Relaxed crystal structures

CsYCdSe3 (Cmcm), relaxed in HSEsol:
{"group": "Cmcm", "cell": {"a": 4.226, "b": 15.889, "c": 11.012}, "sites": [["Cs", "4c", 0, 0.2564, 0.25], ["Y", "4a", 0, 0, 0], ["Cd", "4c", 0, 0.54, 0.25], ["Se", "4c", 0, 0.9395, 0.25], ["Se", "8f", 0, 0.3813, 0.5457]]}

CdSe (Fm-3m), relaxed in HSEsol:
{"group": "Fm-3m", "cell": {"a": 5.617}, "sites": [["Cd", "4a", 0, 0, 0], ["Se", "4b", 0.5, 0.5, 0.5]]}

Mg4CdS5 (R-3m), relaxed in HSEsol:
{"group": "R-3m", "cell": {"a": 3.687, "c": 45.231}, "sites": [["Cd", "3a", 0, 0, 0], ["Mg", "6c", 0, 0, 0.4015], ["Mg", "6c", 0, 0, 0.1995], ["S", "6c", 0, 0, 0.2977], ["S", "6c", 0, 0, 0.101], ["S", "3b", 0, 0, 0.5]]}

Cu2CdSiS4 (I-42m), relaxed in HSEsol:
{"group": "I-42m", "cell": {"a": 5.415, "c": 10.243}, "sites": [["Cd", "2a", 0, 0, 0], ["Si", "2b", 0, 0, 0.5], ["Cu", "4d", 0, 0.5, 0.25], ["S", "8i", 0.2807, 0.2807, 0.1282]]}

CuCdBS3 (C2221), relaxed in HSEsol:
{"group": "C222_1", "cell": {"a": 5.355, "b": 15.257, "c": 4.974}, "sites": [["B", "4b", 0, 0.0699, 0.25], ["Cu", "4b", 0, 0.4275, 0.25], ["Cd", "4b", 0, 0.7588, 0.25], ["S", "4a", 0.1978, 0, 0], ["S", "8c", 0.2307, 0.1412, 0.4501]]}

CuCdBS3 (Cc), relaxed in HSEsol:
{"group": "Cc", "cell": {"a": 10.85, "b": 6.391, "c": 5.838, "beta": 89.9}, "sites": [["B", "4a", 0, 0.146, 0.5], ["Cu", "4a", 0.1474, 0.3463, 1.0222], ["Cd", "4a", 0.8362, 0.3363, 1.0105], ["S", "4a", 0.0124, 0.1228, 0.8469], ["S", "4a", 0.1321, 0.3158, 0.4061], ["S", "4a", 0.8455, 0.2748, 0.4354]]}

CuCdBS3 (Cc), relaxed in HSEsol:
{"group": "Cc", "cell": {"a": 6.223, "b": 11.19, "c": 6.083, "beta": 107.58}, "sites": [["B", "4a", 0, 0.0702, 0], ["Cu", "4a", -0.0092, 0.4081, 0.9793], ["Cd", "4a", -0.0256, 0.7506, -0.0114], ["S", "4a", 0.3161, 0.0656, 0.092], ["S", "4a", 0.3733, 0.4446, 0.1495], ["S", "4a", 0.3905, 0.7206, 0.0645]]}

CuCdBS3 (P21), relaxed in HSEsol:
{"group": "P2_1", "cell": {"a": 6.314, "b": 5.826, "c": 6.267, "beta": 118.78}, "sites": [["B", "2a", 0.1467, 0.5, 0.1394], ["Cu", "2a", 0.4897, 0.0208, 0.1801], ["Cd", "2a", 0.2027, 0.0094, 0.5162], ["S", "2a", 0.1373, 0.8475, 0.1111], ["S", "2a", 0.4192, 0.4015, 0.1172], ["S", "2a", 0.1767, 0.4366, 0.451]]}

CuCdBS3 (Cm), relaxed in HSEsol:
{"group": "Cm", "cell": {"a": 6.389, "b": 10.907, "c": 5.843, "beta": 88.26}, "sites": [["B", "2a", 0.146, 0, 0.5], ["B", "2a", 0.86, 0, -0.011], ["Cu", "4b", 0.3458, 0.1521, -0.0034], ["Cd", "4b", 0.6472, 0.1624, 0.528], ["S", "2a", 0.1377, 0, 0.8416], ["S", "2a", 0.8822, 0, 0.3449], ["S", "4b", 0.2903, 0.1393, 0.3862], ["S", "4b", 0.7095, 0.1477, 0.9391]]}

Mg4CdS5 (I4/m), relaxed in HSEsol:
{"group": "I4/m", "cell": {"a": 8.254, "c": 5.216}, "sites": [["Cd", "2a", 0, 0, 0], ["Mg", "8h", 0.1995, 0.3969, 0], ["S", "2b", 0, 0, 0.5], ["S", "8h", 0.3071, 0.1039, 0]]}

Mg4CdS5 (I4/mmm), relaxed in HSEsol:
{"group": "I4/mmm", "cell": {"a": 3.693, "c": 26.127}, "sites": [["Cd", "2a", 0, 0, 0], ["Mg", "4e", 0, 0, 0.3983], ["Mg", "4e", 0, 0, 0.2012], ["S", "2b", 0, 0, 0.5], ["S", "4e", 0, 0, 0.1029], ["S", "4e", 0, 0, 0.2995]]}

CuCdBS3 (Cc), relaxed in HSEsol:
{"group": "Cc", "cell": {"a": 6.139, "b": 11.326, "c": 5.909, "beta": 102.69}, "sites": [["B", "4a", 0, 0.0727, 0], ["Cd", "4a", 0.9893, 0.3981, 0.9972], ["Cu", "4a", 0.9861, 0.7594, 0.9805], ["S", "4a", 0.314, 0.0914, 0.0679], ["S", "4a", 0.4065, 0.4333, 0.1532], ["S", "4a", 0.3547, 0.7042, 0.098]]}

CuCdBS3 (P1), relaxed in HSEsol:
{"group": "P1", "cell": {"a": 6.42, "b": 6.422, "c": 6.006, "alpha": 97.62, "beta": 97.11, "gamma": 122.35}, "sites": [["B", "1a", 0.9285, 0.0715, 0], ["B", "1a", 0.0837, 0.9332, 0.5004], ["Cd", "1a", 0.5779, 0.3965, 1.0001], ["Cu", "1a", 0.4015, 0.593, 0.4779], ["Cu", "1a", 0.2079, 0.7267, 0.9746], ["Cd", "1a", 0.7579, 0.2389, 0.4945], ["S", "1a", 0.2157, 0.4064, 0.0849], ["S", "1a", 0.3937, 0.2563, 0.5733], ["S", "1a", 0.975, 0.8409, 0.1526], ["S", "1a", 0.8271, 0.9311, 0.6505], ["S", "1a", 0.6402, 0.0555, 0.0712], ["S", "1a", 0.1287, 0.6862, 0.5889]]}

CuCdBS3 (C2), relaxed in HSEsol:
{"group": "C2", "cell": {"a": 11.942, "b": 4.977, "c": 7.444, "beta": 112.19}, "sites": [["Cu", "2a", 0, -0.0097, 0], ["Cu", "2b", 0, 0, 0.5], ["Cd", "4c", 0.155, 0.4988, 0.3191], ["B", "4c", 0.1757, 0.5021, 0.8516], ["S", "4c", 0.1786, 0.2313, 0.0521], ["S", "4c", 0.9621, 0.7282, 0.225], ["S", "4c", 0.1689, 0.2932, 0.631]]}

Cu2CdGeS4 (I-42m), relaxed in HSEsol:
{"group": "I-42m", "cell": {"a": 5.456, "c": 10.419}, "sites": [["Cd", "2a", 0, 0, 0], ["Ge", "2b", 0, 0, 0.5], ["Cu", "4d", 0, 0.5, 0.25], ["S", "8i", 0.2734, 0.2734, 0.132]]}

Mg4CdS5 (C2/m), relaxed in HSEsol:
{"group": "C2/m", "cell": {"a": 12.229, "b": 3.691, "c": 9.037, "beta": 119.49}, "sites": [["Cd", "2a", 0, 0, 0], ["Mg", "4i", 0.2015, 0, 0.7972], ["Mg", "4i", 0.4024, 0, 0.6012], ["S", "4i", 0.2025, 0, 0.3061], ["S", "4i", 0.3958, 0, 0.1044], ["S", "2c", 0, 0, 0.5]]}

Mg4CdS5 (P3m1), relaxed in HSEsol:
{"group": "P3m1", "cell": {"a": 3.72, "c": 15.532}, "sites": [["S", "1a", 0, 0, 0], ["Mg", "1b", "1/3", "2/3", 0.0786], ["S", "1c", "2/3", "1/3", 0.1835], ["Mg", "1a", 0, 0, 0.2705], ["S", "1b", "1/3", "2/3", 0.3743], ["Mg", "1c", "2/3", "1/3", 0.4613], ["S", "1a", 0, 0, 0.565], ["Mg", "1b", "1/3", "2/3", 0.652], ["S", "1c", "2/3", "1/3", 0.7549], ["Cd", "1a", 0, 0, 0.8487]]}
